Relaxed surfaces of PaBiS4 (Pmc21)

Miller indices refer to the conventional cell with roughly a = 4.1 Å, b = 8.8 Å, c = 7.2 Å. A slab's termination, or an adsorbate's site, needn't be the most stable one. Unless it was free, the lattice is the bulk crystal's, which may come from another functional.

A (010) slab (4 Bi, 4 Pa and 16 S atoms), relaxed in r2SCAN+rVV10:
24
Lattice="4.1152 0 0 0 7.304 0 0 0 31.051" pbc="T T F"
S 0 3.456 7.67
Bi 2.058 5.112 8.274
S 2.058 1.145 8.453
S 0 6.346 9.791
Pa 0 1.802 9.93
S 2.058 3.843 10.514
S 2.058 0.182 11.852
Pa 0 5.479 12.36
S 0 2.685 12.523
S 2.058 4.78 13.849
Bi 2.058 1.537 14.153
S 0 7.09 14.631
S 0 3.438 16.42
Bi 2.058 5.189 16.898
S 2.058 1.128 17.202
S 0 6.337 18.528
Pa 0 1.827 18.691
S 2.058 3.834 19.199
S 2.058 0.191 20.537
Pa 0 5.454 21.121
S 0 2.694 21.26
S 2.058 4.797 22.598
Bi 2.058 1.46 22.777
S 0 7.108 23.381

A (021) slab (6 Bi, 6 Pa and 24 S atoms), relaxed in r2SCAN+rVV10 with the first 15 atoms held:
36
Lattice="4.1152 0 0 0 16.988 0 0 0 28.0319" pbc="T T F"
S 0 1.594 12.035
S 0 10.971 11.965
S 0 15.027 12.288
Bi 2.058 16.747 12.825
Pa 0 8.409 13.124
Pa 0 4.11 13.212
Bi 2.058 12.267 13.218
S 2.058 6.123 13.869
S 2.058 2.769 14.174
S 2.058 9.95 14.576
S 0 12.452 15.207
S 2.058 14.892 15.214
S 0 0.264 15.693
S 0 7.875 15.763
S 0 4.319 16.016
S 2.058 2.239 7.706
S 0 16.717 7.699
S 0 4.664 8.18
Pa 0 2.071 9.245
S 2.058 13.512 9.345
Bi 2.058 5.788 9.52
Pa 0 15.091 9.57
S 2.058 16.892 10.173
S 2.058 3.593 10.848
S 0 6.128 11.489
S 2.058 8.576 11.511
Bi 2.058 6.119 16.442
Bi 2.058 1.42 16.813
Pa 0 10.382 17.01
Pa 0 14.697 16.982
S 2.058 12.468 17.557
S 2.058 9.038 17.924
S 2.058 16.237 18.246
S 0 14.278 19.622
S 0 10.656 19.726
Bi 2.058 12.439 20.1
